Relaxed structures from a DFT study of these cases:
- W in place of one Ir atom in the top plane of the Ir(100) surface
- W in place of one Ir atom 1.8 Å below the Ir(100) surface
- W in place of one Ir atom 3.8 Å below the Ir(100) surface

They can include metastable forms, forms that only their symmetry keeps from distorting, and reference structures, such as a clean host or a free molecule. Many lattices were held, and may come from another functional. Learned potentials proposed many of the starting structures, and made any amorphous part.

A slab (47 Ir and 1 W atoms), relaxed in rev-vdW-DF2 with the first 16 atoms held:
48
Lattice="7.7231 0 0 0 7.7231 0 0 0 23.2" pbc="T T F"
Ir 1.931 0 5.5
Ir 5.792 0 5.5
Ir 0 1.931 5.5
Ir 3.862 1.931 5.5
Ir 1.931 3.862 5.5
Ir 5.792 3.862 5.5
Ir 0 5.792 5.5
Ir 3.862 5.792 5.5
Ir 0 0 7.431
Ir 3.862 0 7.431
Ir 1.931 1.931 7.431
Ir 5.792 1.931 7.431
Ir 0 3.862 7.431
Ir 3.862 3.862 7.431
Ir 1.931 5.792 7.431
Ir 5.792 5.792 7.431
Ir 3.863 1.931 9.359
Ir 7.721 1.931 9.359
Ir 1.931 3.864 9.359
Ir 5.792 3.865 9.352
Ir 3.865 5.792 9.352
Ir 7.719 5.792 9.352
Ir 1.931 7.721 9.359
Ir 5.792 7.719 9.352
Ir 0.001 0.001 11.289
Ir 3.861 0.001 11.289
Ir 1.931 1.931 11.278
Ir 5.792 1.931 11.252
Ir 0 3.861 11.289
Ir 3.861 3.861 11.289
Ir 1.931 5.792 11.252
Ir 5.792 5.793 11.297
Ir 5.792 0.006 13.226
Ir 5.792 3.856 13.227
Ir 0.006 5.793 13.227
Ir 3.856 5.792 13.227
Ir 1.931 0.017 13.265
Ir 0.017 1.931 13.266
Ir 3.845 1.931 13.265
Ir 1.931 3.845 13.265
Ir 0.004 0.004 15.07
Ir 3.858 0.004 15.07
W 1.931 1.931 15.077
Ir 5.792 1.931 15.069
Ir 0.004 3.859 15.071
Ir 3.858 3.858 15.071
Ir 1.931 5.793 15.069
Ir 5.792 5.793 15.072

A slab (47 Ir and 1 W atoms), relaxed in rev-vdW-DF2 with the first 16 atoms held:
48
Lattice="7.7231 0 0 0 7.7231 0 0 0 23.2" pbc="T T F"
Ir 1.931 0 5.5
Ir 5.792 0 5.5
Ir 0 1.931 5.5
Ir 3.862 1.931 5.5
Ir 1.931 3.862 5.5
Ir 5.792 3.862 5.5
Ir 0 5.792 5.5
Ir 3.862 5.792 5.5
Ir 0 0 7.431
Ir 3.862 0 7.431
Ir 1.931 1.931 7.431
Ir 5.792 1.931 7.431
Ir 0 3.862 7.431
Ir 3.862 3.862 7.431
Ir 1.931 5.792 7.431
Ir 5.792 5.792 7.431
Ir 1.931 0 9.331
Ir 5.792 3.862 9.331
Ir 5.792 0 9.354
Ir 0.001 1.932 9.358
Ir 3.861 1.932 9.358
Ir 1.931 3.862 9.359
Ir 0.001 5.792 9.358
Ir 3.861 5.791 9.358
Ir 0.003 0 11.287
Ir 3.859 0.001 11.287
Ir 1.931 1.942 11.299
Ir 5.792 1.934 11.287
Ir 0.011 3.862 11.3
Ir 3.851 3.862 11.299
Ir 1.931 5.782 11.299
Ir 5.792 5.79 11.287
Ir 1.931 0.001 13.247
Ir 5.793 0.001 13.206
Ir 0.004 1.935 13.228
Ir 3.858 1.935 13.228
Ir 5.793 3.862 13.247
Ir 0.004 5.789 13.228
Ir 3.858 5.789 13.228
W 1.931 3.862 13.307
Ir 3.886 0 15.054
Ir 7.7 0.001 15.054
Ir 1.932 1.932 15.07
Ir 5.793 1.907 15.054
Ir 0.001 3.862 15.07
Ir 3.862 3.862 15.07
Ir 1.932 5.793 15.07
Ir 5.793 5.817 15.054

A slab (47 Ir and 1 W atoms), relaxed in rev-vdW-DF2 with the first 16 atoms held:
48
Lattice="7.7231 0 0 0 7.7231 0 0 0 23.2" pbc="T T F"
Ir 1.931 0 5.5
Ir 5.792 0 5.5
Ir 0 1.931 5.5
Ir 3.862 1.931 5.5
Ir 1.931 3.862 5.5
Ir 5.792 3.862 5.5
Ir 0 5.792 5.5
Ir 3.862 5.792 5.5
Ir 0 0 7.431
Ir 3.862 0 7.431
Ir 1.931 1.931 7.431
Ir 5.792 1.931 7.431
Ir 0 3.862 7.431
Ir 3.862 3.862 7.431
Ir 1.931 5.792 7.431
Ir 5.792 5.792 7.431
Ir 1.932 0 9.361
Ir 5.79 0 9.361
Ir 0 1.932 9.361
Ir 3.861 1.94 9.374
Ir 1.94 3.861 9.374
Ir 5.783 3.861 9.374
Ir 0 5.79 9.361
Ir 3.861 5.783 9.374
Ir 0 0 11.297
Ir 3.861 0 11.301
Ir 1.933 1.934 11.295
Ir 5.789 1.934 11.295
Ir 0 3.861 11.301
W 3.861 3.861 11.278
Ir 1.933 5.789 11.295
Ir 5.789 5.789 11.295
Ir 1.937 0 13.249
Ir 5.786 0 13.249
Ir 0 1.937 13.249
Ir 3.861 1.952 13.239
Ir 1.952 3.861 13.239
Ir 5.77 3.861 13.239
Ir 0 5.786 13.249
Ir 3.861 5.771 13.239
Ir 0 0 15.062
Ir 3.861 0 15.1
Ir 1.928 1.928 15.078
Ir 5.794 1.928 15.078
Ir -0.001 3.861 15.1
Ir 3.861 3.861 15.079
Ir 1.928 5.794 15.078
Ir 5.794 5.794 15.078
